Relaxed surfaces of Ag12Au17 (I-43m)

Miller indices refer to the conventional cell with roughly a = 10.2 Å. A slab's termination, or an adsorbate's site, needn't be the most stable one. Unless it was free, the lattice is the bulk crystal's, which may come from another functional.

A (100) slab (36 Ag and 51 Au atoms), relaxed in r2SCAN with the first 32 atoms held:
87
Lattice="10.1006 0 0 0 10.1006 0 0 0 28.9893" pbc="T T F"
Au 8.715 1.386 11.689
Au 1.386 8.715 11.689
Au 5.05 5.05 12.25
Au 1.386 1.386 12.812
Au 8.715 8.715 12.812
Ag 4.086 2.146 13.215
Ag 2.146 4.086 13.215
Ag 7.954 6.015 13.215
Ag 6.015 7.954 13.215
Au 6.436 0.562 13.636
Au 9.539 3.665 13.636
Au 0.562 6.436 13.636
Au 3.665 9.539 13.636
Au 6.711 3.389 13.911
Au 3.389 6.711 13.911
Ag 9.136 0.964 14.397
Ag 0.964 9.136 14.397
Ag 4.086 4.086 15.154
Ag 6.015 6.015 15.154
Au 1.661 1.661 15.64
Au 8.44 8.44 15.64
Au 4.489 1.386 15.915
Au 1.386 4.489 15.915
Au 8.715 5.612 15.915
Au 5.612 8.715 15.915
Ag 7.197 0.964 16.336
Ag 9.136 2.904 16.336
Ag 0.964 7.197 16.336
Ag 2.904 9.136 16.336
Au 6.436 3.665 16.739
Au 3.665 6.436 16.739
Au 0 0 17.301
Au 0 0 7.777
Ag 2.744 0.621 7.994
Ag 0.621 2.744 7.994
Au 3.381 3.381 8.046
Au 6.72 6.72 8.046
Ag 9.48 7.357 7.994
Ag 7.357 9.48 7.994
Au 5.36 1.368 8.583
Au 8.732 4.74 8.583
Au 1.368 5.36 8.583
Au 4.74 8.732 8.583
Au 8.127 1.974 8.948
Ag 6.039 4.061 8.871
Ag 4.061 6.039 8.871
Au 1.974 8.127 8.948
Ag 1.011 1.011 10.146
Ag 9.089 9.089 10.146
Au 3.355 3.355 10.76
Au 6.745 6.745 10.76
Au 3.661 0.483 10.891
Au 0.483 3.661 10.891
Au 9.618 6.439 10.891
Au 6.439 9.618 10.891
Ag 5.968 2.242 11.206
Ag 7.859 4.132 11.206
Ag 2.242 5.968 11.206
Ag 4.132 7.859 11.206
Au 3.644 3.644 17.824
Au 6.456 6.456 17.824
Ag 2.809 0.907 18.337
Ag 0.907 2.809 18.337
Ag 9.193 7.291 18.337
Ag 7.291 9.193 18.337
Au 5.535 1.42 18.655
Au 8.68 4.565 18.655
Au 1.42 5.535 18.655
Au 4.565 8.68 18.655
Au 8.406 1.694 18.788
Au 1.694 8.406 18.788
Ag 6.003 4.098 19.459
Ag 4.098 6.003 19.459
Au 3.099 3.099 20.522
Au 7.001 7.001 20.522
Ag 0.985 0.985 20.681
Ag 9.115 9.115 20.681
Au 3.676 0.331 20.961
Au 0.331 3.676 20.961
Au 9.77 6.425 20.961
Au 6.425 9.77 20.961
Au 8.417 1.684 21.498
Ag 5.668 2.301 21.481
Ag 7.8 4.433 21.481
Ag 2.301 5.668 21.481
Ag 4.433 7.8 21.481
Au 1.684 8.417 21.498

A (100) slab (36 Ag and 51 Au atoms), relaxed in r2SCAN:
87
Lattice="10.1006 0 0 0 10.1006 0 0 0 28.7932" pbc="T T F"
Ag 1.01 1.01 7.286
Ag 9.091 9.091 7.286
Au 3.11 3.11 7.938
Au 6.991 6.991 7.938
Au 3.666 0.375 8.079
Au 0.375 3.666 8.079
Au 9.726 6.434 8.079
Au 6.434 9.726 8.079
Ag 5.822 2.324 8.22
Ag 7.777 4.279 8.22
Ag 2.324 5.822 8.22
Ag 4.279 7.777 8.22
Au 8.582 1.518 8.563
Au 1.518 8.582 8.563
Au 5.05 5.05 8.912
Au 1.387 1.387 9.942
Au 8.713 8.713 9.942
Ag 4.078 2.087 10.407
Ag 2.087 4.078 10.407
Ag 8.014 6.023 10.407
Ag 6.023 8.014 10.407
Au 6.448 0.687 10.738
Au 9.413 3.653 10.738
Au 0.687 6.448 10.738
Au 3.653 9.413 10.738
Au 6.568 3.532 10.879
Au 3.532 6.568 10.879
Ag 9.134 0.966 11.393
Ag 0.966 9.134 11.393
Ag 4.074 4.074 12.319
Ag 6.026 6.026 12.319
Au 1.667 1.667 12.73
Au 8.434 8.434 12.73
Au 4.512 1.381 13.061
Au 1.381 4.512 13.061
Au 8.72 5.588 13.061
Au 5.588 8.72 13.061
Ag 7.243 0.931 13.409
Ag 9.17 2.857 13.409
Ag 0.931 7.243 13.409
Ag 2.857 9.17 13.409
Au 6.47 3.63 13.767
Au 3.63 6.47 13.767
Au 0 0 14.397
Au 3.63 3.63 15.026
Au 6.47 6.47 15.026
Ag 2.857 0.931 15.384
Ag 0.931 2.857 15.384
Ag 9.17 7.243 15.384
Ag 7.243 9.17 15.384
Au 5.588 1.381 15.732
Au 8.72 4.512 15.732
Au 1.381 5.588 15.732
Au 4.512 8.72 15.732
Au 8.434 1.667 16.063
Au 1.667 8.434 16.063
Ag 6.026 4.074 16.474
Ag 4.074 6.026 16.474
Ag 0.966 0.966 17.401
Ag 9.134 9.134 17.401
Au 3.532 3.532 17.914
Au 6.568 6.568 17.914
Au 3.653 0.687 18.055
Au 0.687 3.653 18.055
Au 9.413 6.448 18.055
Au 6.448 9.413 18.055
Ag 6.023 2.087 18.386
Ag 8.014 4.078 18.386
Ag 2.087 6.023 18.386
Ag 4.078 8.014 18.386
Au 8.713 1.387 18.851
Au 1.387 8.713 18.851
Au 5.05 5.05 19.881
Au 1.518 1.518 20.23
Au 8.582 8.582 20.23
Ag 4.279 2.324 20.573
Ag 2.324 4.279 20.573
Ag 7.777 5.822 20.573
Ag 5.822 7.777 20.573
Au 6.434 0.375 20.714
Au 9.726 3.666 20.714
Au 0.375 6.434 20.714
Au 3.666 9.726 20.714
Au 6.991 3.11 20.855
Au 3.11 6.991 20.855
Ag 9.091 1.01 21.507
Ag 1.01 9.091 21.507

A (110) slab (24 Ag and 34 Au atoms), relaxed in r2SCAN:
58
Lattice="8.7474 0 0 -2.9158 8.2471 0 0 0 27.5191" pbc="T T F"
Ag 3.489 2.339 7.374
Ag 1.042 4.069 7.374
Au 1.822 0.032 7.508
Au -0.577 1.729 7.508
Au 5.092 7.201 7.527
Au 5.675 0.57 7.629
Au -1.355 5.54 7.629
Au 3.565 5.042 8.21
Ag 5.964 3.289 8.47
Ag 1.113 6.719 8.47
Ag 1.481 2.095 9.242
Au 4.181 1.342 9.937
Au -0.129 4.389 9.937
Ag 5.821 5.787 9.916
Ag 3.516 7.417 9.916
Au 7.558 1.78 10.373
Au -0.841 7.719 10.373
Au 2.831 4.004 10.683
Ag 5.577 3.476 11.401
Ag 1.418 6.417 11.401
Ag 1.227 1.735 11.886
Au 5.459 7.721 11.923
Au 5.531 0.652 12.255
Au -1.229 5.432 12.255
Au 3.932 5.561 12.739
Ag 3.563 2.609 13.097
Ag 1.272 4.229 13.097
Au 7.683 2.586 13.156
Au -0.123 8.106 13.156
Ag 7.103 0.106 14.422
Au 5.709 3.982 14.363
Ag -2.268 6.732 14.422
Au 1.852 6.71 14.363
Au 1.016 1.437 14.78
Au 4.602 1.309 15.264
Au -0.3 4.775 15.264
Au 2.544 3.597 15.596
Ag 4.142 5.858 15.633
Ag 7.25 2.293 16.118
Ag -0.255 7.599 16.118
Au 5.747 8.127 16.836
Au 4.991 3.595 17.146
Au 1.726 5.904 17.146
Au 5.703 0.266 17.582
Ag 2.905 1.663 17.603
Ag 0.6 3.293 17.603
Au -1.65 5.465 17.582
Ag 4.397 6.218 18.277
Ag 6.945 2.595 19.049
Ag 0.132 7.412 19.049
Au 0.65 0.919 19.31
Au 4.477 1.416 19.89
Au -0.157 4.693 19.89
Au 2.176 3.078 19.992
Au 4.738 4.156 20.011
Au 2.339 5.852 20.011
Ag 6.404 6.463 20.145
Ag 3.958 8.192 20.145

A (211) slab (36 Ag and 51 Au atoms), relaxed in r2SCAN with the first 35 atoms held:
87
Lattice="8.7474 0 0 0 14.2844 0 0 0 26.6351" pbc="T T F"
Au 2.592 2.988 11.188
Au 2.592 11.296 11.188
Ag 7.071 4.407 11.328
Au 0 7.142 11.324
Au 5.87 7.142 11.324
Ag 7.071 9.878 11.328
Au 5.507 2.194 11.918
Au 5.507 12.09 11.918
Au 4.556 4.948 12.59
Au 4.556 9.336 12.59
Au 3.875 0 12.735
Au 0.959 4.793 12.68
Au 0.959 9.491 12.68
Au 7.472 0 12.913
Ag 2.79 7.142 12.907
Ag 1.239 1.364 13.076
Ag 1.239 12.92 13.076
Au 7.756 2.988 13.722
Ag 7.071 5.771 13.69
Ag 7.071 8.514 13.69
Au 7.756 11.296 13.722
Ag 3.479 2.735 13.868
Ag 3.479 11.549 13.868
Ag 0.563 7.142 14.482
Ag 5.706 1.371 14.655
Ag 5.706 12.913 14.655
Au 4.84 7.142 14.774
Au 2.592 5.183 14.989
Au 2.592 9.102 14.989
Au 5.507 4.154 15.312
Au 5.507 10.131 15.312
Au 0.039 0 15.447
Au 2.916 0 15.447
Ag 1.239 2.735 15.451
Ag 1.239 11.549 15.451
Ag 4.321 2.64 7.287
Ag 4.321 11.644 7.287
Au 3.025 0 7.482
Au 5.843 0 7.701
Au 2.689 4.918 7.936
Au 2.689 9.366 7.936
Ag 8.67 0 8.413
Au 1.726 2.221 8.444
Au 1.726 12.064 8.444
Au 0.78 7.142 8.609
Au 6.818 2.534 8.725
Au 6.818 11.75 8.725
Ag 6.841 5.79 8.782
Au 4.313 7.142 8.809
Ag 6.841 8.495 8.782
Ag 0.326 4.394 9.32
Ag 0.326 9.891 9.32
Ag 4.224 1.377 9.688
Au 4.769 4.242 9.69
Au 4.769 10.042 9.69
Ag 4.224 12.908 9.688
Ag 6.633 0 10.366
Au 1.881 0 10.583
Ag 2.533 5.744 10.568
Ag 2.533 8.54 10.568
Au 8.614 2.02 10.77
Au 8.614 12.265 10.77
Au 8.324 5.013 16.058
Au 8.324 9.271 16.058
Au 7.426 2.207 16.553
Au 7.426 12.077 16.553
Ag 5.288 0 16.982
Au 1.69 7.142 17.102
Au 6.661 7.142 17.151
Au 4.203 2.662 17.284
Ag 4.18 5.759 17.261
Ag 4.18 8.525 17.261
Au 4.203 11.623 17.284
Au 1.934 4.253 17.715
Au 1.934 10.031 17.715
Ag 1.877 1.373 17.836
Ag 1.877 12.911 17.836
Ag 6.334 4.34 18.146
Ag 6.334 9.944 18.146
Au 8.263 0 18.333
Ag 8.616 5.761 18.776
Ag 8.616 8.523 18.776
Au 8.602 2.909 18.971
Au 8.602 11.376 18.971
Au 6.126 1.617 19.1
Au 6.126 12.667 19.1
Ag 3.853 0 19.283
